Relaxed point defects in Nb2MoB2 (P4/mbm)

Each is one defect in a periodic cell, named by the atoms that it adds and removes. Nearby atoms may have rearranged, and its site needn't be the most stable one. Unless it was free, the lattice is the bulk crystal's, which may come from another functional.

One interstitial O atom (B8Mo4Nb8O), relaxed in r2SCAN with the lattice free:
21
Lattice="0 0.0001 -6.7815 -6.0881 -0.0001 10.1723 0 6.0883 -10.1722" pbc="T T T"
B -0.656 3.76 -11.902
Nb -1.993 5.046 -10.173
B -0.656 3.76 -8.445
B -3.726 5.5 -8.445
Nb -1.074 1.986 -6.783
Nb -1.951 5.082 -6.782
Mo -3.061 3.095 -5.353
Mo -0.017 0.051 -5.087
B -3.726 5.5 -5.12
Nb -1.11 2.028 -3.392
O -3.061 3.095 -3.392
Nb -5.012 4.163 -3.392
Mo -0.017 0.051 -1.696
B -2.396 0.69 -1.663
B -5.466 2.43 -1.663
Mo -3.061 3.095 -1.431
Nb -4.171 1.108 -0.001
Nb -5.048 4.205 -0.001
B -2.396 0.69 1.661
B -5.466 2.43 1.661
Nb -4.128 1.144 3.39
